Relaxed structures from a DFT study of the reaction SiMe3(NMe2) → SiMe3* + NMe2* (dissociative adsorption) on bare Mo(110)

They can include metastable forms and reference structures, such as a clean host or a free molecule. Learned potentials proposed many of the starting structures, and made any amorphous part.

A slab (C5H15Mo64NSi), relaxed in r2SCAN+rVV10 with the first 32 atoms held:
86
Lattice="10.8912 0 0 -3.6304 10.2683 0 0 0 25" pbc="T T F"
Mo 0.908 1.284 6
Mo 3.63 1.284 6
Mo 6.353 1.284 6
Mo 9.076 1.284 6
Mo 0 3.851 6
Mo 2.723 3.851 6
Mo 5.446 3.851 6
Mo 8.168 3.851 6
Mo -0.908 6.418 6
Mo 1.815 6.418 6
Mo 4.538 6.418 6
Mo 7.261 6.418 6
Mo -1.815 8.985 6
Mo 0.908 8.985 6
Mo 3.63 8.985 6
Mo 6.353 8.985 6
Mo 0 0 8.223
Mo 2.723 0 8.223
Mo 5.446 0 8.223
Mo 8.168 0 8.223
Mo -0.908 2.567 8.223
Mo 1.815 2.567 8.223
Mo 4.538 2.567 8.223
Mo 7.261 2.567 8.223
Mo -1.815 5.134 8.223
Mo 0.908 5.134 8.223
Mo 3.63 5.134 8.223
Mo 6.353 5.134 8.223
Mo -2.723 7.701 8.223
Mo 0 7.701 8.223
Mo 2.723 7.701 8.223
Mo 5.446 7.701 8.223
Mo 3.635 1.272 10.441
Mo -0.002 3.854 10.447
Mo 8.168 3.852 10.439
Mo 7.266 6.414 10.446
Mo 0.907 1.282 10.458
Mo 6.348 1.288 10.455
Mo 9.075 1.281 10.452
Mo 2.738 3.841 10.467
Mo 5.432 3.854 10.456
Mo -0.912 6.419 10.453
Mo 1.827 6.417 10.46
Mo 4.526 6.435 10.458
Mo -1.814 8.979 10.45
Mo 0.913 8.973 10.455
Mo 3.622 8.991 10.46
Mo 6.347 8.993 10.467
Mo 5.469 7.698 12.545
Mo 5.431 0.026 12.595
Mo 1.783 2.549 12.556
Mo 7.271 2.575 12.56
Mo 9.969 2.58 12.575
Mo -1.805 5.136 12.585
Mo 0.884 5.135 12.567
Mo 3.597 5.084 12.65
Mo 6.387 5.143 12.555
Mo -2.709 7.714 12.594
Mo -0.017 7.71 12.578
Mo -3.61 10.25 12.568
Mo -0.888 10.257 12.581
Mo 8.162 0.019 12.708
Mo 4.576 2.599 12.684
Mo 2.733 7.668 12.702
N 4.101 3.868 14.427
H 9.105 0.163 14.608
H 2.915 6.756 14.623
H 6.081 4.651 14.749
H 2.131 3.088 14.782
Si 2.946 9.462 14.806
C 3.011 3.464 15.326
C 5.188 4.316 15.304
C 2.877 7.618 15.345
C 4.681 10.098 15.333
H 5.449 1.11 15.949
H 2.654 4.313 15.926
H 4.862 5.15 15.938
H 1.951 7.457 15.9
H 5.187 9.313 15.902
H 0.765 9.958 15.944
H 8.17 0.711 15.963
H 3.342 2.668 16.006
H 5.539 3.502 15.954
H 3.737 7.434 15.995
C 5.427 0.026 16.068
H 2.128 10.046 17.083

A slab (C5H15Mo64NSi), relaxed in r2SCAN+rVV10 with the first 32 atoms held:
86
Lattice="10.8912 0 0 -3.6304 10.2683 0 0 0 25" pbc="T T F"
Mo 0.908 1.284 6
Mo 3.63 1.284 6
Mo 6.353 1.284 6
Mo 9.076 1.284 6
Mo 0 3.851 6
Mo 2.723 3.851 6
Mo 5.446 3.851 6
Mo 8.168 3.851 6
Mo -0.908 6.418 6
Mo 1.815 6.418 6
Mo 4.538 6.418 6
Mo 7.261 6.418 6
Mo -1.815 8.985 6
Mo 0.908 8.985 6
Mo 3.63 8.985 6
Mo 6.353 8.985 6
Mo 0 0 8.223
Mo 2.723 0 8.223
Mo 5.446 0 8.223
Mo 8.168 0 8.223
Mo -0.908 2.567 8.223
Mo 1.815 2.567 8.223
Mo 4.538 2.567 8.223
Mo 7.261 2.567 8.223
Mo -1.815 5.134 8.223
Mo 0.908 5.134 8.223
Mo 3.63 5.134 8.223
Mo 6.353 5.134 8.223
Mo -2.723 7.701 8.223
Mo 0 7.701 8.223
Mo 2.723 7.701 8.223
Mo 5.446 7.701 8.223
Mo 0.904 1.285 10.45
Mo 0.001 3.851 10.449
Mo 4.536 6.42 10.449
Mo 3.634 1.284 10.456
Mo 6.334 1.297 10.473
Mo 9.074 1.284 10.451
Mo 2.74 3.838 10.466
Mo 5.447 3.848 10.456
Mo 8.167 3.846 10.452
Mo -0.907 6.419 10.458
Mo 1.816 6.417 10.45
Mo 7.261 6.417 10.458
Mo -1.814 8.985 10.458
Mo 0.912 8.988 10.452
Mo 3.629 8.987 10.45
Mo 6.356 8.983 10.454
Mo -0.906 2.567 12.573
Mo 1.792 2.561 12.577
Mo 7.26 2.581 12.606
Mo -1.802 5.134 12.594
Mo 0.89 5.144 12.583
Mo 3.626 5.154 12.578
Mo 6.375 5.159 12.557
Mo 0.003 7.686 12.593
Mo 2.722 7.696 12.572
Mo 5.449 7.71 12.593
Mo 8.163 7.703 12.597
Mo -0.926 10.237 12.557
Mo 1.801 10.263 12.608
Mo 4.553 10.257 12.563
Mo 7.252 10.259 12.594
Mo 4.543 2.563 12.718
H 7.641 2.129 14.936
H 2.085 2.875 14.88
H 3.44 4.779 14.888
H 2.363 10.051 14.922
N 4.197 2.806 15.109
H 5.194 4.686 15.247
H 2.744 1.251 15.256
C 2.846 2.315 15.46
C 4.223 4.242 15.461
H 0.734 9.949 15.639
H 7.203 3.674 15.706
C 5.367 0.085 15.782
C 7.146 2.59 15.811
Si 5.437 1.916 16.104
H 2.607 2.512 16.514
H 3.968 4.404 16.517
H 2.181 9.828 16.636
H 7.78 2.31 16.66
C 5.015 2.192 17.911
H 4.043 1.785 18.194
H 5.046 3.241 18.209
H 5.767 1.668 18.508

A slab (C5H15Mo64NSi), relaxed in r2SCAN+rVV10 with the first 32 atoms held:
86
Lattice="10.8912 0 0 -3.6304 10.2683 0 0 0 25" pbc="T T F"
Mo 0.908 1.284 6
Mo 3.63 1.284 6
Mo 6.353 1.284 6
Mo 9.076 1.284 6
Mo 0 3.851 6
Mo 2.723 3.851 6
Mo 5.446 3.851 6
Mo 8.168 3.851 6
Mo -0.908 6.418 6
Mo 1.815 6.418 6
Mo 4.538 6.418 6
Mo 7.261 6.418 6
Mo -1.815 8.985 6
Mo 0.908 8.985 6
Mo 3.63 8.985 6
Mo 6.353 8.985 6
Mo 0 0 8.223
Mo 2.723 0 8.223
Mo 5.446 0 8.223
Mo 8.168 0 8.223
Mo -0.908 2.567 8.223
Mo 1.815 2.567 8.223
Mo 4.538 2.567 8.223
Mo 7.261 2.567 8.223
Mo -1.815 5.134 8.223
Mo 0.908 5.134 8.223
Mo 3.63 5.134 8.223
Mo 6.353 5.134 8.223
Mo -2.723 7.701 8.223
Mo 0 7.701 8.223
Mo 2.723 7.701 8.223
Mo 5.446 7.701 8.223
Mo 9.075 1.285 10.448
Mo -0.001 3.851 10.444
Mo 1.817 6.416 10.447
Mo 3.633 8.984 10.443
Mo 0.913 1.282 10.458
Mo 3.626 1.281 10.458
Mo 6.335 1.296 10.464
Mo 2.74 3.838 10.469
Mo 5.442 3.845 10.454
Mo 8.169 3.849 10.452
Mo -0.907 6.417 10.453
Mo 4.534 6.418 10.455
Mo 7.261 6.419 10.46
Mo -1.813 8.986 10.458
Mo 0.906 8.987 10.453
Mo 6.354 8.986 10.458
Mo 1.802 2.572 12.573
Mo 7.264 2.569 12.581
Mo 9.972 2.564 12.577
Mo -1.807 5.131 12.594
Mo 0.896 5.14 12.579
Mo 3.626 5.154 12.578
Mo 6.374 5.151 12.562
Mo 0.006 7.682 12.577
Mo 2.722 7.706 12.588
Mo 5.442 7.713 12.59
Mo 8.166 7.695 12.589
Mo -0.911 10.253 12.623
Mo 1.831 10.256 12.554
Mo 4.542 10.26 12.586
Mo 7.246 10.265 12.581
Mo 4.532 2.564 12.733
H 2.229 0.049 14.827
H 1.409 3.144 15.008
H 6.724 2.765 15.054
H 3.624 4.637 15.116
H 5.406 4.708 15.14
H 0.337 9.921 15.129
N 4.605 2.746 15.176
H 6.026 1.182 15.461
C 4.531 4.183 15.536
C 3.07 0.118 15.551
C 5.931 2.256 15.626
C 1.719 2.844 16.02
Si 3.305 1.877 16.112
H 0.908 2.226 16.416
H -0.885 9.754 16.385
H 1.766 3.761 16.613
H 4.513 4.333 16.625
H 6.103 2.486 16.685
C 3.832 1.809 17.91
H 4.654 1.11 18.076
H 4.119 2.777 18.323
H 2.979 1.45 18.494

A slab (C5H15Mo64NSi), relaxed in r2SCAN+rVV10 with the first 32 atoms held:
86
Lattice="10.8912 0 0 -3.6304 10.2683 0 0 0 25" pbc="T T F"
Mo 0.908 1.284 6
Mo 3.63 1.284 6
Mo 6.353 1.284 6
Mo 9.076 1.284 6
Mo 0 3.851 6
Mo 2.723 3.851 6
Mo 5.446 3.851 6
Mo 8.168 3.851 6
Mo -0.908 6.418 6
Mo 1.815 6.418 6
Mo 4.538 6.418 6
Mo 7.261 6.418 6
Mo -1.815 8.985 6
Mo 0.908 8.985 6
Mo 3.63 8.985 6
Mo 6.353 8.985 6
Mo 0 0 8.223
Mo 2.723 0 8.223
Mo 5.446 0 8.223
Mo 8.168 0 8.223
Mo -0.908 2.567 8.223
Mo 1.815 2.567 8.223
Mo 4.538 2.567 8.223
Mo 7.261 2.567 8.223
Mo -1.815 5.134 8.223
Mo 0.908 5.134 8.223
Mo 3.63 5.134 8.223
Mo 6.353 5.134 8.223
Mo -2.723 7.701 8.223
Mo 0 7.701 8.223
Mo 2.723 7.701 8.223
Mo 5.446 7.701 8.223
Mo 6.355 1.283 10.444
Mo 8.169 3.849 10.447
Mo -0.91 6.419 10.443
Mo 0.906 8.987 10.447
Mo 0.911 1.288 10.454
Mo 3.614 1.294 10.469
Mo 9.075 1.286 10.452
Mo 0.017 3.838 10.463
Mo 2.726 3.852 10.456
Mo 5.44 3.852 10.459
Mo 1.817 6.414 10.453
Mo 4.537 6.416 10.458
Mo 7.261 6.417 10.457
Mo -1.812 8.984 10.454
Mo 3.63 8.986 10.454
Mo 6.352 8.983 10.46
Mo 8.159 0.001 12.595
Mo 4.55 2.559 12.571
Mo 7.27 2.568 12.577
Mo 9.977 2.564 12.582
Mo 0.892 5.143 12.553
Mo 3.631 5.148 12.625
Mo 6.369 5.138 12.581
Mo 9.072 5.141 12.585
Mo -0.001 7.698 12.587
Mo 2.715 7.72 12.576
Mo 5.449 7.705 12.59
Mo 8.169 7.691 12.589
Mo -0.903 10.247 12.58
Mo 1.825 10.262 12.581
Mo 7.239 10.25 12.561
Mo 1.821 2.57 12.731
H 4.128 5.073 14.823
H 4.917 1.961 15.04
H -0.381 2.358 15.042
H 0.948 0.423 15.136
H 2.729 0.505 15.126
H 2.385 5.475 15.094
N 1.737 2.391 15.174
H 0.306 3.949 15.444
C 1.817 0.955 15.537
C 3.276 5.016 15.536
C 0.407 2.875 15.614
C 4.615 2.292 16.045
Si 3.031 3.263 16.114
H 5.428 2.922 16.418
H 3.588 5.661 16.364
H 1.826 0.809 16.627
H 4.569 1.394 16.668
H 0.232 2.65 16.674
C 2.486 3.352 17.906
H 1.666 4.057 18.056
H 2.188 2.389 18.325
H 3.334 3.711 18.496

A slab (C5H15Mo64NSi), relaxed in r2SCAN+rVV10 with the first 32 atoms held:
86
Lattice="10.8912 0 0 -3.6304 10.2683 0 0 0 25" pbc="T T F"
Mo 0.908 1.284 6
Mo 3.63 1.284 6
Mo 6.353 1.284 6
Mo 9.076 1.284 6
Mo 0 3.851 6
Mo 2.723 3.851 6
Mo 5.446 3.851 6
Mo 8.168 3.851 6
Mo -0.908 6.418 6
Mo 1.815 6.418 6
Mo 4.538 6.418 6
Mo 7.261 6.418 6
Mo -1.815 8.985 6
Mo 0.908 8.985 6
Mo 3.63 8.985 6
Mo 6.353 8.985 6
Mo 0 0 8.223
Mo 2.723 0 8.223
Mo 5.446 0 8.223
Mo 8.168 0 8.223
Mo -0.908 2.567 8.223
Mo 1.815 2.567 8.223
Mo 4.538 2.567 8.223
Mo 7.261 2.567 8.223
Mo -1.815 5.134 8.223
Mo 0.908 5.134 8.223
Mo 3.63 5.134 8.223
Mo 6.353 5.134 8.223
Mo -2.723 7.701 8.223
Mo 0 7.701 8.223
Mo 2.723 7.701 8.223
Mo 5.446 7.701 8.223
Mo 9.075 1.283 10.449
Mo 8.171 3.848 10.449
Mo 0.911 8.982 10.449
Mo 3.631 8.985 10.45
Mo 0.909 1.288 10.451
Mo 3.63 1.287 10.455
Mo 6.336 1.295 10.466
Mo 0.002 3.85 10.45
Mo 2.741 3.837 10.47
Mo 5.442 3.851 10.455
Mo -0.91 6.419 10.456
Mo 1.816 6.416 10.451
Mo 4.534 6.414 10.451
Mo 7.26 6.417 10.457
Mo -1.814 8.986 10.457
Mo 6.355 8.984 10.456
Mo 1.817 2.552 12.604
Mo 7.281 2.572 12.576
Mo 9.982 2.567 12.574
Mo -1.807 5.142 12.594
Mo 0.895 5.144 12.565
Mo 3.645 5.138 12.605
Mo 6.369 5.164 12.557
Mo -2.719 7.697 12.597
Mo -0.004 7.69 12.593
Mo 2.723 7.703 12.574
Mo 5.442 7.714 12.593
Mo -0.931 10.243 12.556
Mo 1.818 10.247 12.577
Mo 4.556 10.257 12.581
Mo 7.247 10.267 12.593
Mo 4.53 2.573 12.719
H 5.652 0.351 14.865
H 6.999 2.255 14.865
H 1.445 2.998 14.956
H 3.114 5.35 14.966
N 4.889 2.32 15.107
H 3.901 0.435 15.246
H 6.337 3.88 15.243
C 4.873 0.881 15.45
C 6.24 2.815 15.449
H 1.884 1.443 15.702
H 4.722 5.444 15.721
C 1.941 2.526 15.823
C 3.718 5.031 15.833
Si 3.651 3.195 16.12
H 5.143 0.712 16.501
H 6.49 2.619 16.5
H 1.311 2.792 16.679
H 3.254 5.532 16.691
C 4.079 2.883 17.92
H 4.031 1.829 18.199
H 5.06 3.268 18.204
H 3.34 3.409 18.531
